Relaxed structures from a DFT study of Rh(C2H4)Cp adsorbed on Rh(211)

They can include metastable forms and reference structures, such as a clean host or a free molecule. Learned potentials proposed many of the starting structures, and made any amorphous part.

A slab (C7H9Rh73), relaxed in rev-vdW-DF2 with the first 36 atoms held:
89
Lattice="10.4379 0 0 -2.0876 10.227 0 0 0 25" pbc="T T F"
Rh 9.394 0.852 6
Rh 7.307 2.557 6
Rh 5.219 4.261 6
Rh 3.131 5.966 6
Rh 1.044 7.67 6
Rh -1.044 9.375 6
Rh 3.479 0 6.778
Rh 1.392 1.704 6.778
Rh -0.696 3.409 6.778
Rh 7.654 5.114 6.778
Rh 5.567 6.818 6.778
Rh 3.479 8.523 6.778
Rh 5.915 0.852 7.556
Rh 3.827 2.557 7.556
Rh 1.74 4.261 7.556
Rh -0.348 5.966 7.556
Rh 8.002 7.67 7.556
Rh 5.915 9.375 7.556
Rh 0 0 8.334
Rh 8.35 1.704 8.334
Rh 6.263 3.409 8.334
Rh 4.175 5.114 8.334
Rh 2.088 6.818 8.334
Rh 0 8.523 8.334
Rh 2.436 0.852 9.112
Rh 0.348 2.557 9.112
Rh 8.698 4.261 9.112
Rh 6.611 5.966 9.112
Rh 4.523 7.67 9.112
Rh 2.436 9.375 9.112
Rh 6.959 0 9.89
Rh 4.871 1.704 9.89
Rh 2.783 3.409 9.89
Rh 0.696 5.114 9.89
Rh -1.392 6.818 9.89
Rh 6.959 8.523 9.89
Rh 9.385 0.85 10.647
Rh 7.302 2.551 10.646
Rh 3.137 5.941 10.65
Rh 1.04 7.652 10.646
Rh -1.069 9.369 10.637
Rh 5.205 4.252 10.669
Rh 1.375 1.683 11.404
Rh 9.724 3.391 11.4
Rh 7.637 5.089 11.399
Rh 5.541 6.789 11.425
Rh 3.464 8.489 11.415
Rh 1.377 10.198 11.396
Rh 5.912 0.844 12.162
Rh 3.837 2.562 12.175
Rh 1.733 4.275 12.185
Rh -0.343 5.956 12.187
Rh 7.995 7.659 12.178
Rh 5.894 9.357 12.176
Rh 8.332 1.701 13.047
Rh 6.269 3.406 13.026
Rh 2.075 6.824 13.018
Rh -0.028 8.54 12.96
Rh 8.33 10.222 13.024
Rh 4.171 5.098 13.237
Rh 2.414 0.816 13.697
Rh 0.297 2.526 13.697
Rh 8.709 4.256 13.71
Rh 6.651 5.965 13.695
Rh 2.422 9.381 13.74
Rh 4.472 7.65 13.823
Rh 4.844 1.646 14.4
Rh 2.681 3.289 14.398
Rh -1.39 6.808 14.439
Rh 6.933 8.499 14.411
Rh 4.843 10.2 14.412
Rh 0.735 5.073 14.528
Rh 0.97 7.715 15.214
C 4.296 5.337 15.453
H 5.326 5.022 15.674
C 3.934 6.753 15.692
C 3.202 4.481 15.975
C 2.54 6.769 16.245
C 2.054 5.367 16.27
H 4.663 7.354 16.262
H 0.018 10.031 16.318
H 3.454 3.679 16.693
H -1.306 7.982 16.803
C 0.513 9.159 16.758
C -0.228 7.991 17.009
H 1.349 5.068 17.056
H 2.448 7.331 17.187
H 1.43 9.382 17.31
H 0.1 7.261 17.754

A slab (C7H9Rh73), relaxed in rev-vdW-DF2 with the first 36 atoms held:
89
Lattice="10.4379 0 0 -2.0876 10.227 0 0 0 25" pbc="T T F"
Rh 9.394 0.852 6
Rh 7.307 2.557 6
Rh 5.219 4.261 6
Rh 3.131 5.966 6
Rh 1.044 7.67 6
Rh -1.044 9.375 6
Rh 3.479 0 6.778
Rh 1.392 1.704 6.778
Rh -0.696 3.409 6.778
Rh 7.654 5.114 6.778
Rh 5.567 6.818 6.778
Rh 3.479 8.523 6.778
Rh 5.915 0.852 7.556
Rh 3.827 2.557 7.556
Rh 1.74 4.261 7.556
Rh -0.348 5.966 7.556
Rh 8.002 7.67 7.556
Rh 5.915 9.375 7.556
Rh 0 0 8.334
Rh 8.35 1.704 8.334
Rh 6.263 3.409 8.334
Rh 4.175 5.114 8.334
Rh 2.088 6.818 8.334
Rh 0 8.523 8.334
Rh 2.436 0.852 9.112
Rh 0.348 2.557 9.112
Rh 8.698 4.261 9.112
Rh 6.611 5.966 9.112
Rh 4.523 7.67 9.112
Rh 2.436 9.375 9.112
Rh 6.959 0 9.89
Rh 4.871 1.704 9.89
Rh 2.783 3.409 9.89
Rh 0.696 5.114 9.89
Rh -1.392 6.818 9.89
Rh 6.959 8.523 9.89
Rh 9.384 0.836 10.649
Rh -1.05 9.369 10.649
Rh 7.291 2.539 10.664
Rh 5.205 4.244 10.666
Rh 3.115 5.953 10.653
Rh 1.033 7.658 10.651
Rh 1.381 1.684 11.399
Rh 9.727 3.383 11.391
Rh 7.64 5.098 11.389
Rh 5.549 6.802 11.395
Rh 3.457 8.502 11.4
Rh 1.372 10.211 11.397
Rh 5.896 0.866 12.21
Rh 3.829 2.559 12.203
Rh 1.757 4.247 12.2
Rh -0.341 5.961 12.173
Rh 7.998 7.668 12.171
Rh 5.9 9.377 12.179
Rh 10.433 -0.001 13.039
Rh 8.335 1.698 13.027
Rh 6.28 3.406 13.037
Rh 4.182 5.118 13.034
Rh 2.092 6.804 13.031
Rh 0 8.516 13.031
Rh 2.408 0.822 13.67
Rh 0.312 2.555 13.676
Rh 8.71 4.259 13.685
Rh 6.589 5.961 13.715
Rh 4.512 7.662 13.711
Rh 2.436 9.345 13.679
Rh 0.647 5.085 14.412
Rh 9.016 6.79 14.402
Rh 6.925 8.489 14.406
Rh 4.844 10.174 14.422
Rh 2.73 3.386 14.52
Rh 4.813 1.606 14.576
Rh 5.241 4.248 15.325
H 7.962 3.867 15.847
C 3.477 1.173 16.306
C 2.388 2.172 16.29
H 7.019 6.125 16.341
H 3.292 0.101 16.392
H 1.338 1.891 16.38
C 7.081 3.968 16.5
C 4.668 1.83 16.747
C 2.937 3.429 16.716
C 6.554 5.234 16.776
C 4.364 3.252 17.006
H 2.353 4.257 17.119
H 5.52 1.314 17.191
H 6.937 3.125 17.177
H 5.954 5.423 17.67
H 4.791 3.738 17.889

A slab (C7H9Rh73), relaxed in rev-vdW-DF2 with the first 36 atoms held:
89
Lattice="10.4379 0 0 -2.0876 10.227 0 0 0 25" pbc="T T F"
Rh 9.394 0.852 6
Rh 7.307 2.557 6
Rh 5.219 4.261 6
Rh 3.131 5.966 6
Rh 1.044 7.67 6
Rh -1.044 9.375 6
Rh 3.479 0 6.778
Rh 1.392 1.704 6.778
Rh -0.696 3.409 6.778
Rh 7.654 5.114 6.778
Rh 5.567 6.818 6.778
Rh 3.479 8.523 6.778
Rh 5.915 0.852 7.556
Rh 3.827 2.557 7.556
Rh 1.74 4.261 7.556
Rh -0.348 5.966 7.556
Rh 8.002 7.67 7.556
Rh 5.915 9.375 7.556
Rh 0 0 8.334
Rh 8.35 1.704 8.334
Rh 6.263 3.409 8.334
Rh 4.175 5.114 8.334
Rh 2.088 6.818 8.334
Rh 0 8.523 8.334
Rh 2.436 0.852 9.112
Rh 0.348 2.557 9.112
Rh 8.698 4.261 9.112
Rh 6.611 5.966 9.112
Rh 4.523 7.67 9.112
Rh 2.436 9.375 9.112
Rh 6.959 0 9.89
Rh 4.871 1.704 9.89
Rh 2.783 3.409 9.89
Rh 0.696 5.114 9.89
Rh -1.392 6.818 9.89
Rh 6.959 8.523 9.89
Rh 9.391 0.834 10.646
Rh 7.282 2.551 10.637
Rh 5.21 4.259 10.647
Rh 3.127 5.96 10.646
Rh -1.038 9.35 10.65
Rh 1.03 7.661 10.669
Rh 1.376 1.672 11.415
Rh 9.727 3.38 11.396
Rh 7.637 5.092 11.404
Rh 5.549 6.8 11.4
Rh 3.462 8.498 11.399
Rh 1.366 10.198 11.425
Rh 5.907 0.841 12.178
Rh 3.806 2.539 12.176
Rh 1.737 4.253 12.162
Rh -0.338 5.971 12.175
Rh 7.995 7.685 12.185
Rh 5.92 9.365 12.187
Rh 10.425 0.006 13.019
Rh 8.323 1.722 12.96
Rh 6.243 3.405 13.024
Rh 4.157 5.11 13.047
Rh 2.094 6.815 13.026
Rh -0.004 8.508 13.237
Rh 0.335 2.563 13.74
Rh 8.677 4.225 13.698
Rh 6.56 5.935 13.697
Rh 4.534 7.665 13.71
Rh 2.476 9.374 13.695
Rh 2.385 0.833 13.822
Rh 4.846 1.681 14.412
Rh 2.756 3.382 14.412
Rh 0.669 5.056 14.4
Rh 8.944 6.699 14.398
Rh 4.872 10.216 14.438
Rh 6.998 8.482 14.528
Rh 9.32 0.897 15.214
C 0.121 8.748 15.453
H 1.151 8.432 15.674
C -0.24 10.164 15.691
C -0.973 7.892 15.975
C -1.634 10.181 16.245
H 2.576 0.537 16.262
H 8.334 3.205 16.31
C 8.318 8.779 16.27
H -0.721 7.091 16.693
H 7.048 1.135 16.815
C 8.846 2.344 16.751
C 8.127 1.165 17.015
H 7.613 8.481 17.057
H 0.361 0.518 17.185
H 9.763 2.585 17.296
H 8.472 0.446 17.763

A slab (C7H9Rh73), relaxed in rev-vdW-DF2 with the first 36 atoms held:
89
Lattice="10.4379 0 0 -2.0876 10.227 0 0 0 25" pbc="T T F"
Rh 9.394 0.852 6
Rh 7.307 2.557 6
Rh 5.219 4.261 6
Rh 3.131 5.966 6
Rh 1.044 7.67 6
Rh -1.044 9.375 6
Rh 3.479 0 6.778
Rh 1.392 1.704 6.778
Rh -0.696 3.409 6.778
Rh 7.654 5.114 6.778
Rh 5.567 6.818 6.778
Rh 3.479 8.523 6.778
Rh 5.915 0.852 7.556
Rh 3.827 2.557 7.556
Rh 1.74 4.261 7.556
Rh -0.348 5.966 7.556
Rh 8.002 7.67 7.556
Rh 5.915 9.375 7.556
Rh 0 0 8.334
Rh 8.35 1.704 8.334
Rh 6.263 3.409 8.334
Rh 4.175 5.114 8.334
Rh 2.088 6.818 8.334
Rh 0 8.523 8.334
Rh 2.436 0.852 9.112
Rh 0.348 2.557 9.112
Rh 8.698 4.261 9.112
Rh 6.611 5.966 9.112
Rh 4.523 7.67 9.112
Rh 2.436 9.375 9.112
Rh 6.959 0 9.89
Rh 4.871 1.704 9.89
Rh 2.783 3.409 9.89
Rh 0.696 5.114 9.89
Rh -1.392 6.818 9.89
Rh 6.959 8.523 9.89
Rh 1.036 7.655 10.648
Rh -1.052 9.358 10.648
Rh 9.38 0.84 10.668
Rh 7.293 2.545 10.656
Rh 5.207 4.248 10.655
Rh 3.126 5.96 10.651
Rh 1.368 1.695 11.406
Rh 9.731 3.386 11.42
Rh 7.635 5.097 11.401
Rh 5.546 6.806 11.399
Rh 3.467 8.505 11.397
Rh 1.375 10.209 11.389
Rh 5.93 0.84 12.199
Rh 3.829 2.562 12.188
Rh 1.733 4.261 12.175
Rh -0.35 5.966 12.176
Rh 7.985 7.68 12.184
Rh 5.91 9.377 12.2
Rh 8.35 1.721 13.041
Rh 6.267 3.4 13.03
Rh 4.177 5.107 13.041
Rh 2.09 6.816 13.035
Rh -0.007 8.516 13.027
Rh -2.066 10.211 13.015
Rh 2.451 0.82 13.675
Rh 8.67 4.275 13.706
Rh 6.606 5.965 13.69
Rh 4.508 7.643 13.679
Rh 2.402 9.36 13.675
Rh 0.33 2.54 13.881
Rh 4.834 1.663 14.408
Rh 2.769 3.356 14.428
Rh 0.636 5.127 14.403
Rh 9.012 6.789 14.412
Rh 6.952 8.5 14.52
Rh 4.785 10.19 14.555
Rh 9.388 0.789 15.282
C 0.961 2.788 15.909
H 2.099 2.92 16.125
H 1.287 0.715 16.45
H 0.458 3.662 16.364
H 3.902 8.283 16.389
C 4.77 8.944 16.376
C 0.522 1.506 16.506
C 6.153 8.451 16.512
C 6.831 0.11 16.722
H 6.356 7.42 16.816
H 5.943 0.66 17.035
C 6.942 9.575 17.01
C 8.187 0.502 17.107
H 0.115 1.602 17.525
H 7.905 9.449 17.503
H 8.389 1.383 17.716

A slab (C7H9Rh73), relaxed in rev-vdW-DF2 with the first 36 atoms held:
89
Lattice="10.4379 0 0 -2.0876 10.227 0 0 0 25" pbc="T T F"
Rh 9.394 0.852 6
Rh 7.307 2.557 6
Rh 5.219 4.261 6
Rh 3.131 5.966 6
Rh 1.044 7.67 6
Rh -1.044 9.375 6
Rh 3.479 0 6.778
Rh 1.392 1.704 6.778
Rh -0.696 3.409 6.778
Rh 7.654 5.114 6.778
Rh 5.567 6.818 6.778
Rh 3.479 8.523 6.778
Rh 5.915 0.852 7.556
Rh 3.827 2.557 7.556
Rh 1.74 4.261 7.556
Rh -0.348 5.966 7.556
Rh 8.002 7.67 7.556
Rh 5.915 9.375 7.556
Rh 0 0 8.334
Rh 8.35 1.704 8.334
Rh 6.263 3.409 8.334
Rh 4.175 5.114 8.334
Rh 2.088 6.818 8.334
Rh 0 8.523 8.334
Rh 2.436 0.852 9.112
Rh 0.348 2.557 9.112
Rh 8.698 4.261 9.112
Rh 6.611 5.966 9.112
Rh 4.523 7.67 9.112
Rh 2.436 9.375 9.112
Rh 6.959 0 9.89
Rh 4.871 1.704 9.89
Rh 2.783 3.409 9.89
Rh 0.696 5.114 9.89
Rh -1.392 6.818 9.89
Rh 6.959 8.523 9.89
Rh 7.304 2.535 10.638
Rh 5.213 4.244 10.647
Rh 3.114 5.959 10.636
Rh 9.387 0.833 10.65
Rh 1.025 7.658 10.655
Rh -1.053 9.363 10.652
Rh 1.381 1.68 11.406
Rh 9.731 3.386 11.406
Rh 7.636 5.091 11.415
Rh 5.55 6.794 11.409
Rh 3.461 8.503 11.404
Rh 1.371 10.212 11.405
Rh 5.904 0.862 12.184
Rh 3.823 2.563 12.192
Rh 1.746 4.255 12.191
Rh -0.335 5.958 12.189
Rh 7.997 7.663 12.188
Rh 5.9 9.384 12.204
Rh 10.436 -0.001 13.043
Rh 8.354 1.716 13.006
Rh 6.264 3.415 13.017
Rh 4.162 5.131 12.985
Rh 2.094 6.81 13.017
Rh 0 8.527 13.049
Rh 2.439 0.837 13.708
Rh 0.343 2.544 13.696
Rh 8.714 4.254 13.706
Rh 4.51 7.67 13.706
Rh 2.418 9.348 13.692
Rh 6.592 5.944 13.77
Rh 9.012 6.783 14.415
Rh 6.922 8.47 14.419
Rh 4.879 10.211 14.448
Rh 4.889 1.643 14.482
Rh 2.753 3.36 14.497
Rh 0.697 5.103 14.463
Rh 5.177 4.166 15.287
H 7.531 3.195 15.909
H 7.112 0.839 16.138
C 6.171 1.52 16.148
C 6.553 2.937 16.344
C 1.883 5.023 16.332
H 2.727 7.099 16.376
C 2.885 6.029 16.513
C 2.513 3.724 16.6
H 0.812 5.219 16.582
H 5.5 1.103 16.917
C 4.095 5.427 16.927
H 1.948 2.878 17
C 3.892 3.998 17.025
H 4.952 5.984 17.306
H 6.465 3.302 17.379
H 4.399 3.351 17.742
